Relaxed surfaces of KZnP (P63/mmc)

Miller indices refer to the conventional cell with roughly a = 4.1 Å, c = 10.2 Å. A slab's termination, or an adsorbate's site, needn't be the most stable one. Unless it was free, the lattice is the bulk crystal's, which may come from another functional.

A (0001) slab (8 K, 8 P and 8 Zn atoms), relaxed in r2SCAN:
24
Lattice="4.0609 0 0 0 7.0337 0 0 0 35.8552" pbc="T T F"
K 0 6.893 8.129
P 2.03 1.168 10.175
Zn 0 2.393 10.201
Zn 2.03 5.82 10.389
P 0 4.691 10.478
K 0 0.038 12.85
K 2.03 3.478 12.855
Zn 2.03 1.171 15.402
P 0 2.347 15.401
Zn 0 4.692 15.379
P 2.03 5.865 15.382
K 2.03 3.524 17.924
K 0 7.026 17.931
P 2.03 1.17 20.454
Zn 0 2.346 20.453
P 0 4.686 20.473
Zn 2.03 5.858 20.476
K 0 0.039 23
K 2.03 3.479 23.005
P 2.03 5.86 25.377
Zn 0 4.731 25.466
Zn 2.03 1.124 25.654
P 0 2.349 25.68
K 2.03 3.658 27.727

A (0001) slab (4 K, 4 P and 4 Zn atoms), relaxed in r2SCAN with the first 6 atoms held:
12
Lattice="4.0609 0 0 -2.0305 3.5169 0 0 0 33.3183" pbc="T T F"
P 2.03 1.172 12.854
Zn 0 2.345 12.854
K 0 0 15.391
Zn 2.03 1.172 17.928
P 0 2.345 17.928
K 0 0 20.465
Zn 2.03 1.172 7.571
P 0 2.345 7.833
K 0 0 10.214
P 2.03 1.172 23.085
Zn 0 2.345 23.053
K 0 0 25.584

A (11-24) slab (14 K, 14 P and 14 Zn atoms), relaxed in r2SCAN:
42
Lattice="7.0337 0 0 0 12.9976 0 0 0 25.0714" pbc="T T F"
K 6.912 3.871 7.377
K 0.121 10.37 7.377
P 5.835 0.855 7.703
P 1.198 7.354 7.703
Zn 0.827 0.322 8.312
Zn 6.207 6.82 8.312
K 3.495 2.666 9.24
K 3.539 9.165 9.24
Zn 2.156 5.945 9.264
Zn 4.878 12.444 9.264
P 4.533 5.885 9.415
P 2.5 12.384 9.415
P 1.113 4.59 10.868
Zn 5.808 4.623 10.909
Zn 1.225 11.122 10.909
P 5.92 11.089 10.868
K 6.962 1.471 11.104
K 0.072 7.97 11.104
K 3.517 0.155 12.536
Zn 2.297 3.404 12.536
P 4.626 3.404 12.536
K 3.517 6.654 12.536
P 2.408 9.903 12.536
Zn 4.737 9.903 12.536
K 6.962 5.337 13.967
K 0.072 11.836 13.967
P 1.113 2.218 14.203
Zn 5.808 2.186 14.162
Zn 1.225 8.685 14.162
P 5.92 8.717 14.203
P 4.533 0.924 15.657
P 2.5 7.423 15.657
Zn 2.156 0.864 15.807
K 3.495 4.142 15.831
Zn 4.878 7.363 15.807
K 3.539 10.641 15.831
Zn 0.827 6.487 16.76
Zn 6.207 12.986 16.76
P 5.835 5.954 17.368
P 1.198 12.453 17.368
K 6.912 2.937 17.694
K 0.121 9.436 17.694

A (11-23) slab (24 K, 24 P and 24 Zn atoms), relaxed in r2SCAN:
72
Lattice="12.3469 0 0 -4.0069 13.4847 0 0 0 26.0053" pbc="T T F"
K 3.69 4.808 7.666
P 6.996 4.536 7.789
K -3.921 13.289 7.753
P 5.734 11.489 8.144
K 2.003 11.733 8.337
K 9.899 3.51 8.599
Zn 6.337 6.376 8.743
Zn 4.705 13.3 8.803
P 0.737 5.13 8.857
K 8.142 9.475 8.893
P -1.217 11.93 8.922
Zn 0.818 3.088 9.621
Zn -1.064 9.853 9.605
Zn 6.614 3.444 9.766
Zn 4.883 10.196 9.874
P 7.434 1.182 9.979
P 5.546 7.925 10.118
K 4.082 1.286 10.284
K 2.176 7.924 10.255
Zn -0.56 5.761 10.666
P 0.686 1.246 10.837
Zn -2.535 12.453 10.764
P -1.222 8.052 10.868
K 8.396 6.121 11.269
K 6.438 12.799 11.406
P 3.477 10.883 11.619
Zn 2.834 13.135 11.642
P 5.547 4.171 11.715
Zn 4.864 6.396 11.745
K 2.224 4.408 12.213
K 0.224 11.101 12.26
P -1.225 4.464 12.499
Zn -0.609 2.229 12.572
Zn -2.576 8.963 12.57
P -3.178 11.202 12.608
K 8.316 2.5 12.909
K 6.361 9.199 13.097
P 5.507 0.497 13.397
Zn 4.906 2.736 13.435
Zn 2.939 9.47 13.433
P 3.555 7.235 13.506
K 2.106 0.598 13.745
K 0.106 7.291 13.793
Zn 9.813 5.303 14.26
P 9.129 7.528 14.29
P 11.2 0.816 14.386
Zn 7.836 12.049 14.364
K 4.231 12.385 14.6
K 6.28 5.577 14.737
P 3.551 3.647 15.137
P 1.644 10.453 15.169
Zn 0.857 12.73 15.241
Zn 2.889 5.937 15.34
K -1.752 10.413 15.722
K 0.154 3.774 15.751
P 9.131 3.774 15.888
P 7.243 10.517 16.026
Zn 9.794 1.503 16.131
Zn 8.063 8.255 16.24
Zn 3.393 1.845 16.4
Zn 1.512 8.61 16.385
K 6.535 2.224 17.112
P 1.592 6.568 17.148
P -0.46 13.254 17.083
Zn 5.965 11.883 17.203
Zn 8.339 5.322 17.262
K 4.777 8.189 17.406
K -3.681 13.45 17.668
P 8.943 0.21 17.862
P 7.681 7.163 18.216
K -1.361 6.891 18.339
K 2.244 11.894 18.253

A (11-22) slab (12 K, 12 P and 12 Zn atoms), relaxed in r2SCAN:
36
Lattice="7.0337 0 0 0 10.93 0 0 0 26.8707" pbc="T T F"
K 0.17 10.815 7.611
P 2.305 2.071 8.468
P 1.104 7.851 8.568
K 0.233 4.476 8.844
Zn 4.33 1.943 9.247
Zn 6.148 7.497 9.384
K 3.486 9.826 9.394
Zn 1.381 1.482 10.504
Zn 2.091 7.042 10.509
P 6.02 1.495 10.597
P 4.469 7.084 10.75
K 3.439 4.075 11.492
K 0.064 9.47 11.682
P 2.41 0.834 12.49
Zn 4.735 0.789 12.46
P 1.06 6.302 12.464
Zn 5.772 6.292 12.526
K 7.005 3.22 13.343
K 3.489 8.649 13.528
Zn 2.255 5.577 14.345
Zn 1.218 0.15 14.411
P 5.927 0.105 14.38
P 4.577 5.566 14.406
K 3.581 2.399 15.189
K 6.956 7.794 15.378
P 0.952 4.785 16.121
P 2.504 10.373 16.273
Zn 5.608 4.826 16.362
Zn 4.898 10.387 16.366
K 7.003 2.043 17.477
Zn 2.631 4.372 17.486
Zn 0.813 9.925 17.624
K 3.75 7.393 18.026
P 4.621 4.018 18.303
P 5.822 9.798 18.402
K 3.687 1.054 19.26
